Relaxed point defects in C2PF6 (P-1)

Each is one defect in a periodic cell, named by the atoms that it adds and removes. Nearby atoms may have rearranged, and its site needn't be the most stable one. Unless it was free, the lattice is the bulk crystal's, which may come from another functional.

One F vacancy (C20F59P10, charge -1), loosely relaxed in r2SCAN+rVV10:
89
Lattice="7.3623 -3.2237 -6.863 8.791 6.8062 0.0575 8.7553 -2.8519 7.3787" pbc="T T T"
F 14.292 2.085 -6.664
F 10.888 0.65 -5.815
C 14.615 1.423 -5.511
F 11.222 -2.033 -5.351
F 13.729 0.385 -5.401
F 16.778 3.403 -5.222
C 15.629 3.804 -4.593
P 14.492 2.459 -3.977
P 9.719 2.304 -3.918
P 10.824 -4.1 -3.675
F 7.246 -2.242 -3.582
F 12.472 -2.011 -3.563
F 4.649 -0.929 -3.091
F 9.825 -0.746 -2.918
F 14.961 -0.561 -2.886
P 6.424 1.051 -2.931
P 11.484 1.346 -2.882
P 16.471 1.589 -2.486
C 5.245 -0.198 -2.119
C 10.378 0.077 -1.987
C 15.326 0.256 -1.845
C 20.344 0.319 -1.786
F 7.509 3.075 -1.543
F 12.496 3.461 -1.539
F 4.253 0.36 -1.378
C 6.508 2.183 -1.403
C 11.539 2.527 -1.378
F 5.92 -1.04 -1.317
F 9.357 0.585 -1.253
F 14.156 0.671 -1.278
F 13.51 -3.023 -1.248
F 11.122 -0.685 -1.164
C 12.596 -4.009 -1.089
F 10.38 3.181 -1.124
F 8.661 -3.313 -0.983
F 19.337 0.714 -0.988
C 16.641 2.399 -1.004
F 15.913 -0.55 -0.926
F 11.431 -3.424 -0.745
F 16.505 -3.199 -0.679
F 6.788 1.421 -0.323
F 11.848 1.818 -0.268
F 13 -4.768 -0.048
F 15.698 2.535 -0.034
F 11.85 5.519 0.632
F 8.151 -1.048 0.677
F 13.151 -0.945 0.758
F 18.011 -0.937 0.869
F 8.467 4.073 1.099
F 13.356 4.155 1.425
F 9.634 -2.436 1.48
F 14.678 -2.334 1.459
F 5.615 -0.09 1.626
F 9.007 1.42 1.63
C 12.193 4.785 1.717
C 8.489 -1.777 1.763
C 13.517 -1.735 1.79
F 10.742 0.112 1.758
F 20.4 0.491 1.779
F 15.003 -4.985 1.86
F 12.58 -2.704 1.91
C 18.46 -1.659 1.918
F 15.677 0.238 1.88
F 13.877 1.466 1.857
F 18.531 1.59 1.885
F 11.253 3.835 1.874
F 7.526 -2.699 1.957
F 17.59 -2.678 2.107
C 4.577 0.41 2.341
C 9.707 0.634 2.465
C 14.64 0.672 2.629
C 19.408 0.859 2.608
P 8.559 -0.633 3.281
P 13.553 -0.688 3.376
F 10.242 1.419 3.43
F 15.153 1.434 3.629
F 19.939 1.681 3.552
F 12.453 2.766 4.094
F 17.349 2.964 4.243
P 10.201 -1.742 4.337
P 13.985 4.93 4.275
C 9.068 -3.03 5.146
F 11.255 0.285 5.729
F 8.024 -2.516 5.834
F 13.797 2.76 5.809
C 10.278 -0.639 5.885
F 18.569 3.009 6.049
F 14.136 0.027 6.24
F 10.606 -1.397 6.952

One F vacancy (C20F59P10, atomic moments summing to 0.6 μB), loosely relaxed in r2SCAN+rVV10:
89
Lattice="7.3623 -3.2237 -6.863 8.791 6.8062 0.0575 8.7553 -2.8519 7.3787" pbc="T T T"
F 14.297 2.138 -6.454
F 10.886 0.668 -5.768
F 11.282 -2.061 -5.36
C 14.687 1.414 -5.38
F 13.789 0.412 -5.219
F 16.895 3.382 -5.249
C 15.819 3.843 -4.568
P 9.7 2.358 -3.908
P 14.677 2.525 -3.841
P 10.888 -4.126 -3.707
F 7.499 -2.2 -3.6
F 12.48 -1.993 -3.538
F 4.806 -0.948 -3.136
F 9.809 -0.78 -2.937
P 6.444 1.143 -2.922
F 14.9 -0.696 -2.849
P 11.408 1.352 -2.837
P 16.346 1.524 -2.68
C 5.318 -0.174 -2.145
C 10.322 0.049 -1.991
C 15.251 0.199 -1.89
C 20.224 0.332 -1.748
F 7.424 3.194 -1.501
F 12.411 3.446 -1.491
F 4.272 0.301 -1.428
C 6.463 2.253 -1.371
F 13.529 -3.074 -1.259
F 6.034 -0.974 -1.332
F 9.277 0.536 -1.279
F 14.106 0.639 -1.316
C 11.456 2.505 -1.316
F 9.809 5.818 -1.308
F 11.066 -0.696 -1.155
C 16.402 2.573 -1.227
C 12.595 -4.037 -1.085
F 19.152 0.821 -1.078
F 17.382 3.465 -1.114
F 10.304 3.147 -1.032
F 15.946 -0.457 -0.941
F 20.932 -0.417 -0.883
F 11.434 -3.42 -0.78
F 16.461 -3.224 -0.731
F 15.339 2.941 -0.512
F 6.784 1.491 -0.303
F 11.798 1.78 -0.227
F 12.964 -4.771 -0.013
F 8.136 -1.137 0.636
F 11.917 5.502 0.605
F 13.179 -0.948 0.755
F 18.048 -0.897 0.866
F 8.509 4.066 1.178
F 9.7 -2.462 1.385
F 13.466 4.174 1.371
F 14.7 -2.319 1.505
F 8.951 1.332 1.606
C 8.526 -1.874 1.7
F 5.705 -0.072 1.675
C 12.294 4.772 1.678
C 13.53 -1.718 1.808
F 10.729 0.087 1.765
F 13.859 1.5 1.826
F 18.756 1.592 1.829
F 11.374 3.797 1.849
F 15.106 -5.003 1.92
F 12.595 -2.687 1.93
C 18.457 -1.62 1.932
F 15.68 0.314 1.913
F 16.406 3.948 1.927
F 20.587 0.421 1.967
F 17.567 -2.622 2.109
C 4.638 0.409 2.356
C 9.662 0.564 2.451
C 14.608 0.725 2.633
C 19.514 0.858 2.667
P 8.538 -0.748 3.235
P 13.527 -0.643 3.38
F 10.144 1.367 3.434
F 15.078 1.508 3.637
F 19.977 1.689 3.636
F 12.388 2.73 4.148
P 10.204 -1.807 4.335
F 17.358 2.901 4.254
P 13.983 4.856 4.306
C 9.067 -3.083 5.155
F 11.215 0.269 5.697
F 8.012 -2.574 5.834
C 10.245 -0.658 5.857
F 14.062 0.039 6.289
F 10.567 -1.395 6.943

One F vacancy (C20F59P10, charge +1), loosely relaxed in r2SCAN+rVV10:
89
Lattice="7.3623 -3.2237 -6.863 8.791 6.8062 0.0575 8.7553 -2.8519 7.3787" pbc="T T T"
F 14.306 2.107 -6.429
F 10.957 0.749 -5.778
F 11.224 -2.057 -5.36
C 14.706 1.414 -5.351
F 16.925 3.357 -5.372
F 13.815 0.436 -5.112
C 7.097 -2.906 -4.767
P 9.755 2.398 -3.887
P 14.715 2.646 -3.872
F 7.597 -2.071 -3.828
P 10.857 -4.143 -3.734
F 12.429 -1.996 -3.539
F 4.909 -0.999 -3.229
F 9.776 -0.761 -2.885
P 11.415 1.345 -2.789
F 14.655 -0.567 -2.664
P 16.303 1.505 -2.738
C 5.358 -0.219 -2.209
C 10.301 0.067 -1.943
C 15.246 0.231 -1.764
C 20.152 0.301 -1.795
F 8.35 -3.102 -1.505
F 4.282 0.189 -1.507
F 7.388 3.18 -1.459
F 12.498 3.397 -1.46
F 6.095 -1.017 -1.399
C 6.427 2.232 -1.362
C 11.492 2.501 -1.276
C 16.698 2.51 -1.343
F 13.414 -3.093 -1.233
F 9.265 0.586 -1.246
F 19.035 0.798 -1.174
C 12.494 -4.068 -1.084
F 11.023 -0.688 -1.095
F 16.025 -0.492 -0.961
F 14.293 0.829 -1.033
F 10.374 3.2 -1.009
F 20.817 -0.429 -0.888
F 11.309 -3.468 -0.806
F 16.385 -3.265 -0.696
F 6.73 1.457 -0.298
F 11.8 1.777 -0.179
F 16.788 2.036 -0.161
F 12.842 -4.801 -0.007
F 8.078 -1.117 0.621
F 11.916 5.489 0.57
F 13.147 -0.944 0.751
F 18.092 -0.829 0.889
F 8.53 4.064 1.24
F 9.628 -2.445 1.375
F 13.416 4.13 1.37
F 14.674 -2.317 1.489
F 8.79 1.332 1.601
F 15.12 -5.044 1.749
C 8.456 -1.85 1.693
F 5.653 -0.064 1.666
C 12.259 4.763 1.651
C 13.502 -1.721 1.801
F 13.866 1.499 1.821
F 18.956 1.602 1.828
F 11.305 3.816 1.83
F 12.569 -2.691 1.919
C 18.524 -1.563 1.941
F 10.647 0.214 1.85
F 15.678 0.303 1.931
F 16.328 3.968 1.899
F 17.649 -2.578 2.112
F 20.769 0.428 2.144
C 4.589 0.416 2.347
C 9.523 0.622 2.48
C 14.595 0.718 2.641
C 19.634 0.882 2.745
P 8.46 -0.75 3.244
P 13.516 -0.654 3.378
F 9.901 1.478 3.474
F 15.057 1.498 3.649
F 20.018 1.728 3.732
F 12.351 2.696 4.092
F 17.358 2.888 4.206
P 10.154 -1.789 4.32
P 13.93 4.834 4.299
P 15.193 -1.693 4.442
C 9.03 -3.09 5.12
F 11.105 0.335 5.651
F 7.948 -2.611 5.785
C 10.189 -0.641 5.842
F 18.528 2.974 6.049
F 14.02 0.011 6.29
F 10.587 -1.37 6.908

One F vacancy (C20F59P10, charge +3), loosely relaxed in r2SCAN+rVV10:
89
Lattice="7.3623 -3.2237 -6.863 8.791 6.8062 0.0575 8.7553 -2.8519 7.3787" pbc="T T T"
F 13.797 2.213 -6.205
F 6.809 -2.675 -5.746
C 14.409 1.387 -5.346
F 13.596 0.374 -5.051
F 8.66 -0.546 -5.009
C 15.817 3.58 -4.552
F 8.043 -2.726 -3.996
P 11.064 -4.137 -3.832
F 12.867 -2.196 -3.76
P 14.797 2.403 -3.751
P 9.124 1.729 -3.67
F 6.02 -0.901 -3.411
F 10.384 -1.154 -2.9
P 11.189 1.363 -2.905
F 14.51 -0.441 -2.626
C 6.623 -0.124 -2.461
P 16.406 1.399 -2.52
F 7.777 -0.706 -2.13
C 10.87 -0.269 -1.991
C 15.116 0.299 -1.665
C 20.119 0.536 -1.676
F 12.241 3.463 -1.695
C 6.908 2.593 -1.553
F 12.042 -0.713 -1.534
F 8.744 -3.296 -1.359
F 13.803 -3.115 -1.379
F 5.819 -0.086 -1.398
C 11.285 2.56 -1.402
C 12.803 -3.999 -1.164
F 10.138 3.223 -1.152
C 16.448 2.738 -1.138
F 5.679 2.789 -1.06
F 15.368 3.549 -1.083
F 10.011 -0.193 -0.973
F 14.155 0.968 -0.996
F 20.701 -0.417 -0.925
F 19.247 1.195 -0.877
F 11.704 -3.299 -0.832
F 15.734 -0.531 -0.814
F 16.991 -3.38 -0.563
F 7.64 1.924 -0.648
F 11.657 1.899 -0.302
F 13.163 -4.749 -0.085
F 16.56 2.089 0.035
F 12.273 5.367 0.475
F 8.283 -1.29 0.705
F 8.168 4.135 0.96
F 12.283 -1.454 1.053
F 16.928 -1.565 1.303
F 4.248 1.084 1.319
F 9.951 0.748 1.393
F 14.21 -2.365 1.529
F 19.023 -2.176 1.537
F 5.881 -0.358 1.46
F 13.357 3.775 1.508
F 9.801 -2.605 1.57
F 18.473 0.485 1.602
C 12.356 4.667 1.633
F 14.137 0.471 1.741
F 11.197 3.971 1.749
C 8.639 -1.961 1.807
C 12.969 -2.125 1.986
F 7.967 1.403 1.971
C 17.822 -2.144 2.118
F 16.488 3.929 2.127
F 12.364 -3.301 2.225
C 4.9 0.257 2.164
C 9.105 0.863 2.418
F 12.216 1.213 2.452
C 13.341 0.604 2.812
C 18.147 0.601 2.886
F 17.049 1.349 3.001
P 8.712 -0.765 3.315
F 9.649 1.707 3.336
F 19.182 1.179 3.524
P 13.056 -1.122 3.604
F 13.993 1.362 3.72
P 10.768 -1.156 4.109
P 15.586 -1.22 4.183
F 12.009 3.155 4.225
F 18.227 3.362 4.344
P 14.04 4.832 4.3
F 11.567 -3.641 4.808
C 10.477 -2.881 4.923
F 11.211 1.109 5.489
F 16.236 0.937 5.599
C 10.832 -0.149 5.71
F 10.154 -2.778 6.214
F 11.734 -0.743 6.51
